Relaxed structures from a DFT study of Ge on Al's site at the antiphase boundary on (110) in RuAl (Pm-3m)

They can include metastable forms and reference structures, such as a clean host or a free molecule. Learned potentials proposed many of the starting structures, and made any amorphous part.

A guest at one site (Al65GeRu66), relaxed in r2SCAN:
132
Lattice="0 8.4377 0 -8.9495 0 0 -1.4916 0.5593 23.3739" pbc="T T T"
Ru -8.939 1.807 0.946
Ru -5.957 1.807 0.946
Ru -2.973 1.806 0.945
Al -7.449 3.917 0.944
Al -4.466 3.918 0.943
Al -1.483 3.917 0.943
Ru -8.939 6.025 0.946
Ru -5.957 6.025 0.946
Ru -2.973 6.026 0.945
Al -7.449 8.136 0.945
Al -4.467 8.136 0.945
Al -1.482 8.136 0.945
Ru -2.973 3.914 3.05
Al -7.448 1.805 3.058
Al -4.464 1.804 3.056
Al -1.483 1.805 3.056
Ru -8.94 3.913 3.05
Ru -5.955 3.913 3.05
Al -7.448 6.023 3.059
Al -4.464 6.024 3.056
Al -1.482 6.024 3.056
Ru -8.937 8.132 3.053
Ru -5.957 8.132 3.052
Ru -2.972 8.133 3.05
Ru -8.943 1.8 5.16
Ru -5.953 1.8 5.16
Ru -2.974 1.802 5.163
Al -7.448 3.909 5.16
Al -4.465 3.909 5.163
Al -1.483 3.909 5.163
Ru -8.944 6.024 5.16
Ru -5.953 6.025 5.16
Ru -2.973 6.022 5.161
Al -7.448 8.128 5.172
Al -4.467 8.128 5.163
Al -1.481 8.128 5.163
Al -7.449 1.809 7.229
Al -7.449 5.98 7.23
Al -4.468 1.784 7.258
Al -1.481 1.784 7.258
Ru -8.943 3.897 7.285
Ru -5.955 3.896 7.284
Ru -2.974 3.896 7.284
Al -4.463 6.006 7.254
Al -1.486 6.007 7.254
Ru -8.929 8.114 7.31
Ru -5.97 8.114 7.311
Ru -2.975 8.12 7.276
Al -7.447 3.925 9.324
Al -4.472 3.928 9.319
Al -1.471 3.928 9.32
Ge -7.447 8.134 9.327
Al -4.43 8.149 9.326
Al -1.514 8.149 9.325
Ru -8.923 1.774 9.48
Ru -5.969 1.775 9.481
Ru -2.971 1.818 9.48
Ru -8.939 6.031 9.464
Ru -5.952 6.031 9.465
Ru -2.972 6.018 9.477
Ru -7.455 2.395 11.583
Ru -4.474 2.383 11.569
Ru -1.487 2.383 11.569
Ru -7.455 6.618 11.561
Ru -4.471 6.604 11.567
Ru -1.489 6.603 11.567
Al -8.943 4.486 11.727
Al -5.966 4.486 11.727
Al -2.98 4.474 11.73
Al -8.959 8.706 11.749
Al -5.952 8.706 11.749
Al -2.98 8.7 11.744
Al -8.947 2.407 13.794
Al -5.959 2.407 13.794
Al -2.978 2.405 13.79
Ru -7.453 4.517 13.764
Ru -4.47 4.513 13.764
Ru -1.486 4.513 13.765
Al -8.942 6.622 13.787
Al -5.964 6.622 13.787
Al -2.978 6.621 13.79
Ru -7.453 8.734 13.767
Ru -4.467 8.729 13.777
Ru -1.489 8.729 13.778
Ru -7.454 2.388 15.888
Ru -4.47 2.39 15.888
Ru -1.489 2.39 15.888
Al -8.944 4.501 15.884
Al -5.963 4.5 15.884
Al -2.979 4.502 15.884
Ru -7.454 6.609 15.886
Ru -4.472 6.607 15.885
Ru -1.486 6.607 15.886
Al -8.945 8.72 15.889
Al -5.962 8.72 15.889
Al -2.979 8.719 15.893
Al -8.945 2.386 17.992
Al -5.962 2.386 17.991
Al -2.979 2.386 17.992
Ru -7.454 4.496 17.997
Ru -4.471 4.496 17.997
Ru -1.488 4.496 17.998
Al -8.945 6.604 17.991
Al -5.962 6.605 17.991
Al -2.979 6.605 17.99
Ru -7.455 8.714 18.001
Ru -4.472 8.714 18.001
Ru -1.488 8.715 18.001
Ru -7.454 2.384 20.103
Ru -4.471 2.384 20.103
Ru -1.487 2.384 20.103
Al -8.944 4.492 20.105
Al -5.961 4.492 20.105
Al -2.978 4.492 20.105
Ru -7.453 6.603 20.103
Ru -4.47 6.603 20.103
Ru -1.488 6.603 20.102
Al -8.944 8.711 20.107
Al -5.961 8.711 20.108
Al -2.978 8.711 20.107
Al -8.942 2.375 22.211
Al -5.96 2.375 22.211
Al -2.976 2.375 22.211
Ru -7.451 4.485 22.211
Ru -4.468 4.485 22.211
Ru -1.484 4.485 22.211
Al -8.943 6.594 22.211
Al -5.959 6.594 22.211
Al -2.976 6.594 22.211
Ru -7.451 8.704 22.213
Ru -4.468 8.704 22.213
Ru -1.485 8.704 22.212

A guest at one site (Al65GeRu66), relaxed in r2SCAN:
132
Lattice="0 8.4377 0 -8.9495 0 0 -1.4916 0.5593 23.3739" pbc="T T T"
Ru -8.938 1.813 0.947
Ru -5.958 1.813 0.947
Ru -2.973 1.813 0.949
Al -7.449 3.925 0.945
Al -4.465 3.923 0.942
Al -1.483 3.923 0.943
Ru -8.94 6.031 0.947
Ru -5.956 6.031 0.947
Ru -2.973 6.031 0.946
Al -7.449 8.141 0.944
Al -4.465 8.143 0.942
Al -1.483 8.142 0.942
Ru -8.943 3.924 3.048
Ru -5.952 3.923 3.048
Ru -8.943 8.145 3.048
Ru -5.952 8.145 3.048
Al -7.448 1.816 3.064
Al -4.471 1.816 3.061
Al -1.475 1.816 3.06
Ru -2.973 3.924 3.052
Al -7.448 6.035 3.061
Al -4.465 6.035 3.059
Al -1.481 6.035 3.059
Ru -2.973 8.144 3.052
Ru -2.973 1.818 5.15
Al -7.448 3.955 5.135
Al -7.448 8.114 5.132
Ru -8.923 1.819 5.188
Ru -5.973 1.819 5.188
Al -4.469 3.921 5.167
Al -1.479 3.921 5.166
Ru -8.947 6.037 5.171
Ru -5.949 6.037 5.17
Ru -2.973 6.037 5.163
Al -4.468 8.148 5.166
Al -1.48 8.148 5.166
Ge -7.449 1.809 7.259
Al -4.424 1.809 7.252
Al -1.525 1.809 7.252
Ru -8.924 3.894 7.287
Ru -5.974 3.894 7.288
Ru -2.974 3.93 7.281
Al -7.449 6.028 7.259
Al -4.473 6.028 7.259
Al -1.476 6.028 7.26
Ru -2.975 8.128 7.281
Ru -8.923 8.164 7.284
Ru -5.975 8.165 7.284
Al -4.465 3.949 9.316
Al -1.48 3.949 9.316
Al -7.446 8.144 9.348
Al -4.464 8.172 9.316
Al -1.481 8.172 9.316
Al -7.447 3.981 9.356
Ru -8.926 1.824 9.458
Ru -5.966 1.824 9.459
Ru -2.971 1.828 9.475
Ru -8.945 6.048 9.474
Ru -5.947 6.048 9.473
Ru -2.972 6.048 9.477
Ru -7.455 2.364 11.564
Ru -4.476 2.36 11.565
Ru -1.485 2.36 11.565
Ru -7.456 6.579 11.577
Ru -4.471 6.58 11.572
Ru -1.49 6.58 11.573
Al -8.95 4.459 11.738
Al -5.96 4.46 11.738
Al -2.979 4.454 11.731
Al -8.947 8.678 11.732
Al -5.962 8.677 11.732
Al -2.98 8.677 11.732
Al -8.944 2.382 13.789
Al -5.962 2.382 13.789
Al -2.978 2.381 13.788
Ru -7.453 4.49 13.77
Ru -4.468 4.489 13.768
Ru -1.487 4.489 13.768
Al -8.945 6.601 13.792
Al -5.96 6.601 13.793
Al -2.978 6.601 13.792
Ru -7.453 8.709 13.767
Ru -4.469 8.71 13.767
Ru -1.486 8.71 13.768
Ru -7.454 2.373 15.886
Ru -4.471 2.373 15.886
Ru -1.488 2.373 15.886
Al -8.946 4.484 15.887
Al -5.961 4.485 15.886
Al -2.979 4.485 15.886
Ru -7.454 6.591 15.888
Ru -4.47 6.592 15.887
Ru -1.487 6.592 15.888
Al -8.945 8.704 15.885
Al -5.962 8.703 15.885
Al -2.979 8.703 15.885
Al -8.945 2.375 17.991
Al -5.962 2.375 17.991
Al -2.98 2.375 17.991
Ru -7.454 4.485 17.999
Ru -4.471 4.485 17.999
Ru -1.489 4.484 17.999
Al -8.946 6.593 17.992
Al -5.962 6.593 17.992
Al -2.979 6.594 17.992
Ru -7.454 8.704 17.999
Ru -4.471 8.704 17.998
Ru -1.488 8.704 17.998
Ru -7.453 2.378 20.103
Ru -4.471 2.378 20.104
Ru -1.488 2.378 20.103
Al -8.944 4.486 20.106
Al -5.961 4.486 20.106
Al -2.978 4.486 20.106
Ru -7.454 6.597 20.103
Ru -4.47 6.597 20.103
Ru -1.487 6.597 20.103
Al -8.944 8.705 20.105
Al -5.961 8.705 20.106
Al -2.978 8.705 20.106
Al -8.943 2.375 22.211
Al -5.959 2.375 22.213
Al -2.976 2.375 22.213
Ru -7.451 4.485 22.211
Ru -4.468 4.484 22.212
Ru -1.484 4.485 22.211
Al -8.943 6.594 22.212
Al -5.959 6.594 22.212
Al -2.976 6.594 22.212
Ru -7.451 8.703 22.211
Ru -4.468 8.704 22.212
Ru -1.484 8.703 22.211

A guest at one site (Al65GeRu66), relaxed in r2SCAN:
132
Lattice="0 8.4377 0 -8.9495 0 0 -1.4916 0.5593 23.3739" pbc="T T T"
Ru -8.944 1.811 0.943
Ru -5.953 1.811 0.943
Ru -2.973 1.812 0.949
Al -7.449 3.923 0.945
Al -4.466 3.923 0.943
Al -1.482 3.923 0.943
Ru -8.944 6.033 0.943
Ru -5.952 6.033 0.943
Ru -2.974 6.032 0.949
Al -7.449 8.142 0.948
Al -4.471 8.142 0.946
Al -1.477 8.142 0.946
Al -7.448 1.847 3.028
Al -7.448 6.004 3.027
Ru -2.972 8.144 3.039
Al -4.469 1.811 3.062
Al -1.477 1.811 3.062
Ru -8.948 3.925 3.056
Ru -5.947 3.925 3.055
Ru -2.973 3.925 3.051
Al -4.468 6.039 3.062
Al -1.478 6.039 3.062
Ru -8.921 8.144 3.073
Ru -5.973 8.144 3.073
Ru -8.921 1.793 5.164
Ru -5.975 1.793 5.164
Ru -2.973 1.83 5.162
Al -7.448 3.925 5.163
Al -4.475 3.924 5.164
Al -1.472 3.925 5.165
Ru -2.973 6.024 5.163
Ru -8.921 6.062 5.163
Ru -5.975 6.061 5.164
Ge -7.448 8.143 5.161
Al -4.423 8.144 5.161
Al -1.525 8.143 5.162
Al -7.449 1.836 7.287
Al -4.467 1.806 7.254
Al -1.482 1.806 7.254
Ru -8.946 3.919 7.279
Ru -5.952 3.919 7.279
Ru -2.974 3.92 7.281
Al -7.449 6.001 7.287
Al -4.467 6.03 7.255
Al -1.481 6.03 7.255
Ru -8.927 8.139 7.26
Ru -5.97 8.139 7.261
Ru -2.974 8.137 7.29
Al -7.448 3.95 9.32
Al -4.462 3.951 9.319
Al -1.483 3.951 9.319
Al -7.447 8.169 9.313
Al -4.469 8.169 9.316
Al -1.476 8.169 9.316
Ru -8.941 1.826 9.476
Ru -5.953 1.826 9.476
Ru -2.972 1.827 9.476
Ru -8.94 6.049 9.477
Ru -5.953 6.048 9.476
Ru -2.972 6.05 9.478
Ru -7.455 2.361 11.573
Ru -4.471 2.361 11.574
Ru -1.49 2.361 11.574
Ru -7.455 6.579 11.575
Ru -4.471 6.579 11.575
Ru -1.49 6.579 11.575
Al -8.947 4.457 11.731
Al -5.963 4.457 11.731
Al -2.98 4.457 11.733
Al -8.946 8.675 11.731
Al -5.964 8.675 11.731
Al -2.98 8.676 11.73
Al -8.944 2.382 13.792
Al -5.961 2.382 13.792
Al -2.978 2.382 13.793
Ru -7.453 4.491 13.768
Ru -4.47 4.49 13.768
Ru -1.486 4.49 13.769
Al -8.944 6.601 13.793
Al -5.961 6.601 13.793
Al -2.978 6.601 13.793
Ru -7.453 8.709 13.768
Ru -4.47 8.709 13.768
Ru -1.486 8.709 13.768
Ru -7.454 2.373 15.888
Ru -4.471 2.373 15.888
Ru -1.488 2.373 15.888
Al -8.945 4.485 15.886
Al -5.962 4.485 15.885
Al -2.979 4.485 15.885
Ru -7.454 6.592 15.888
Ru -4.471 6.592 15.888
Ru -1.487 6.592 15.888
Al -8.945 8.704 15.885
Al -5.961 8.704 15.886
Al -2.979 8.704 15.886
Al -8.945 2.376 17.992
Al -5.962 2.375 17.992
Al -2.979 2.375 17.992
Ru -7.454 4.485 17.999
Ru -4.471 4.485 17.998
Ru -1.489 4.485 17.999
Al -8.945 6.593 17.992
Al -5.962 6.594 17.992
Al -2.979 6.594 17.992
Ru -7.455 8.704 17.999
Ru -4.471 8.704 18
Ru -1.488 8.704 17.999
Ru -7.454 2.379 20.103
Ru -4.47 2.378 20.103
Ru -1.487 2.379 20.103
Al -8.944 4.487 20.106
Al -5.96 4.487 20.106
Al -2.978 4.487 20.106
Ru -7.453 6.597 20.103
Ru -4.47 6.598 20.103
Ru -1.487 6.597 20.103
Al -8.944 8.705 20.106
Al -5.961 8.705 20.108
Al -2.978 8.705 20.108
Al -8.942 2.376 22.212
Al -5.958 2.375 22.211
Al -2.977 2.375 22.211
Ru -7.45 4.485 22.211
Ru -4.468 4.484 22.212
Ru -1.485 4.484 22.212
Al -8.942 6.593 22.212
Al -5.958 6.594 22.21
Al -2.978 6.594 22.211
Ru -7.452 8.703 22.212
Ru -4.468 8.703 22.214
Ru -1.483 8.703 22.212

A guest at one site (Al65GeRu66), relaxed in r2SCAN:
132
Lattice="0 8.4377 0 -8.9495 0 0 -1.4916 0.5593 23.3739" pbc="T T T"
Ru -8.922 1.789 0.946
Ru -5.975 1.789 0.947
Ru -2.973 1.825 0.947
Al -7.449 3.923 0.944
Al -4.475 3.923 0.943
Al -1.473 3.923 0.944
Ru -2.974 6.019 0.946
Ru -8.921 6.055 0.946
Ru -5.975 6.055 0.947
Ge -7.449 8.142 0.943
Al -4.424 8.142 0.944
Al -1.525 8.142 0.945
Ru -8.947 3.924 3.047
Ru -5.947 3.924 3.047
Ru -8.92 8.143 3.027
Ru -5.974 8.142 3.027
Al -7.448 1.846 3.089
Al -4.468 1.81 3.055
Al -1.478 1.81 3.054
Ru -2.973 3.924 3.051
Al -7.448 6.003 3.088
Al -4.468 6.038 3.055
Al -1.478 6.039 3.054
Ru -2.973 8.143 3.062
Ru -8.944 1.815 5.166
Ru -5.952 1.815 5.166
Ru -2.973 1.816 5.16
Al -7.448 3.924 5.163
Al -4.466 3.924 5.165
Al -1.481 3.924 5.165
Ru -8.944 6.038 5.165
Ru -5.952 6.037 5.166
Ru -2.973 6.035 5.16
Al -7.448 8.143 5.16
Al -4.47 8.143 5.161
Al -1.477 8.143 5.161
Al -7.449 1.808 7.258
Al -4.464 1.807 7.259
Al -1.484 1.807 7.259
Ru -8.941 3.918 7.282
Ru -5.957 3.918 7.282
Ru -2.974 3.918 7.282
Al -7.449 6.025 7.258
Al -4.464 6.026 7.259
Al -1.484 6.026 7.259
Ru -8.94 8.137 7.281
Ru -5.958 8.137 7.281
Ru -2.974 8.137 7.279
Al -7.447 3.951 9.318
Al -4.464 3.951 9.318
Al -1.481 3.951 9.318
Al -7.447 8.17 9.318
Al -4.464 8.17 9.317
Al -1.481 8.17 9.317
Ru -8.938 1.828 9.477
Ru -5.955 1.829 9.477
Ru -2.972 1.828 9.477
Ru -8.938 6.047 9.477
Ru -5.955 6.047 9.477
Ru -2.972 6.047 9.477
Ru -7.455 2.362 11.574
Ru -4.472 2.362 11.574
Ru -1.489 2.362 11.574
Ru -7.455 6.581 11.574
Ru -4.472 6.581 11.574
Ru -1.489 6.581 11.574
Al -8.946 4.458 11.732
Al -5.963 4.458 11.731
Al -2.98 4.458 11.732
Al -8.946 8.677 11.732
Al -5.962 8.677 11.732
Al -2.98 8.677 11.731
Al -8.944 2.383 13.792
Al -5.961 2.383 13.792
Al -2.978 2.383 13.792
Ru -7.453 4.491 13.768
Ru -4.469 4.491 13.768
Ru -1.486 4.491 13.768
Al -8.944 6.602 13.792
Al -5.961 6.602 13.792
Al -2.978 6.602 13.792
Ru -7.453 8.71 13.769
Ru -4.47 8.71 13.769
Ru -1.487 8.71 13.768
Ru -7.454 2.374 15.887
Ru -4.471 2.374 15.887
Ru -1.487 2.374 15.887
Al -8.945 4.486 15.886
Al -5.962 4.486 15.885
Al -2.979 4.486 15.885
Ru -7.454 6.593 15.887
Ru -4.471 6.593 15.887
Ru -1.487 6.593 15.887
Al -8.945 8.705 15.885
Al -5.962 8.705 15.887
Al -2.979 8.705 15.887
Al -8.945 2.377 17.992
Al -5.961 2.375 17.99
Al -2.98 2.375 17.991
Ru -7.454 4.486 17.999
Ru -4.471 4.486 17.998
Ru -1.489 4.486 17.999
Al -8.945 6.593 17.992
Al -5.961 6.595 17.99
Al -2.98 6.595 17.991
Ru -7.456 8.705 18
Ru -4.471 8.704 18.001
Ru -1.487 8.704 18
Ru -7.449 2.376 20.1
Ru -4.471 2.378 20.105
Ru -1.491 2.377 20.1
Al -8.944 4.486 20.106
Al -5.961 4.487 20.105
Al -2.978 4.487 20.105
Ru -7.449 6.599 20.1
Ru -4.47 6.598 20.105
Ru -1.491 6.599 20.1
Al -8.944 8.705 20.111
Al -5.966 8.705 20.109
Al -2.973 8.706 20.109
Al -8.942 2.405 22.181
Al -5.962 2.371 22.215
Al -2.973 2.371 22.215
Ru -7.444 4.484 22.215
Ru -4.468 4.485 22.212
Ru -1.492 4.484 22.216
Al -8.942 6.564 22.181
Al -5.963 6.598 22.215
Al -2.973 6.598 22.215
Ru -7.468 8.703 22.235
Ru -4.467 8.703 22.202
Ru -1.468 8.703 22.235

A guest at one site (Al65GeRu66), relaxed in r2SCAN:
132
Lattice="0 8.4377 0 -8.9495 0 0 -1.4916 0.5593 23.3739" pbc="T T T"
Ru -8.922 1.812 0.922
Ru -5.974 1.812 0.922
Al -4.469 3.919 0.941
Al -1.479 3.919 0.94
Ru -8.947 6.031 0.942
Ru -5.949 6.032 0.942
Ru -2.974 6.031 0.946
Al -4.469 8.146 0.941
Al -1.48 8.146 0.94
Ru -2.974 1.813 0.957
Al -7.449 3.953 0.974
Al -7.449 8.112 0.975
Ru -2.972 3.924 3.049
Ru -2.972 8.144 3.049
Al -7.448 1.816 3.052
Al -4.47 1.816 3.055
Al -1.476 1.816 3.054
Ru -8.943 3.922 3.055
Ru -5.952 3.923 3.055
Al -7.448 6.035 3.056
Al -4.465 6.035 3.058
Al -1.481 6.035 3.058
Ru -8.944 8.146 3.055
Ru -5.951 8.145 3.055
Ru -8.938 1.817 5.161
Ru -5.958 1.817 5.161
Ru -2.973 1.818 5.159
Al -7.448 3.926 5.164
Al -4.464 3.924 5.166
Al -1.483 3.924 5.166
Ru -8.94 6.036 5.162
Ru -5.956 6.036 5.162
Ru -2.973 6.036 5.162
Al -7.448 8.142 5.164
Al -4.464 8.144 5.166
Al -1.483 8.144 5.166
Al -7.449 1.808 7.258
Al -4.466 1.808 7.256
Al -1.483 1.808 7.256
Ru -8.941 3.919 7.282
Ru -5.958 3.919 7.282
Ru -2.974 3.919 7.282
Al -7.449 6.027 7.257
Al -4.466 6.027 7.257
Al -1.483 6.027 7.257
Ru -8.941 8.138 7.282
Ru -5.958 8.138 7.282
Ru -2.975 8.138 7.282
Al -7.447 3.952 9.319
Al -4.464 3.952 9.319
Al -1.481 3.952 9.319
Al -7.447 8.171 9.319
Al -4.464 8.171 9.318
Al -1.481 8.171 9.319
Ru -8.939 1.83 9.476
Ru -5.955 1.83 9.476
Ru -2.972 1.83 9.476
Ru -8.938 6.048 9.476
Ru -5.955 6.049 9.476
Ru -2.972 6.049 9.476
Ru -7.455 2.361 11.574
Ru -4.472 2.361 11.574
Ru -1.489 2.361 11.574
Ru -7.455 6.58 11.574
Ru -4.472 6.579 11.574
Ru -1.489 6.58 11.574
Al -8.946 4.457 11.731
Al -5.963 4.457 11.731
Al -2.979 4.457 11.731
Al -8.946 8.676 11.731
Al -5.963 8.676 11.731
Al -2.979 8.676 11.731
Al -8.944 2.382 13.792
Al -5.961 2.382 13.794
Al -2.978 2.382 13.794
Ru -7.452 4.49 13.767
Ru -4.469 4.49 13.768
Ru -1.486 4.49 13.768
Al -8.944 6.601 13.793
Al -5.961 6.601 13.792
Al -2.978 6.601 13.793
Ru -7.453 8.709 13.767
Ru -4.469 8.71 13.768
Ru -1.486 8.709 13.768
Ru -7.455 2.373 15.889
Ru -4.471 2.373 15.891
Ru -1.486 2.373 15.889
Al -8.945 4.486 15.886
Al -5.961 4.484 15.884
Al -2.98 4.484 15.884
Ru -7.453 6.592 15.888
Ru -4.471 6.592 15.888
Ru -1.488 6.592 15.888
Al -8.945 8.702 15.886
Al -5.961 8.704 15.884
Al -2.98 8.704 15.884
Al -8.945 2.375 17.998
Al -5.967 2.375 17.996
Al -2.974 2.375 17.995
Ru -7.45 4.483 17.995
Ru -4.472 4.484 18.001
Ru -1.492 4.483 17.995
Al -8.945 6.594 17.994
Al -5.963 6.594 17.992
Al -2.979 6.594 17.992
Ru -7.45 8.706 17.995
Ru -4.471 8.704 18.001
Ru -1.492 8.705 17.995
Ru -7.471 2.378 20.128
Ru -4.47 2.378 20.093
Ru -1.47 2.378 20.128
Al -8.944 4.516 20.075
Al -5.964 4.482 20.11
Al -2.975 4.482 20.109
Ru -7.446 6.597 20.107
Ru -4.47 6.597 20.104
Ru -1.495 6.597 20.108
Al -8.944 8.675 20.075
Al -5.965 8.709 20.11
Al -2.975 8.709 20.109
Ge -8.942 2.375 22.212
Al -5.916 2.375 22.212
Al -3.019 2.375 22.212
Ru -7.469 4.461 22.212
Ru -4.468 4.497 22.212
Ru -1.466 4.461 22.211
Al -8.942 6.594 22.212
Al -5.968 6.594 22.211
Al -2.967 6.594 22.212
Ru -7.469 8.726 22.213
Ru -4.468 8.691 22.212
Ru -1.466 8.726 22.211
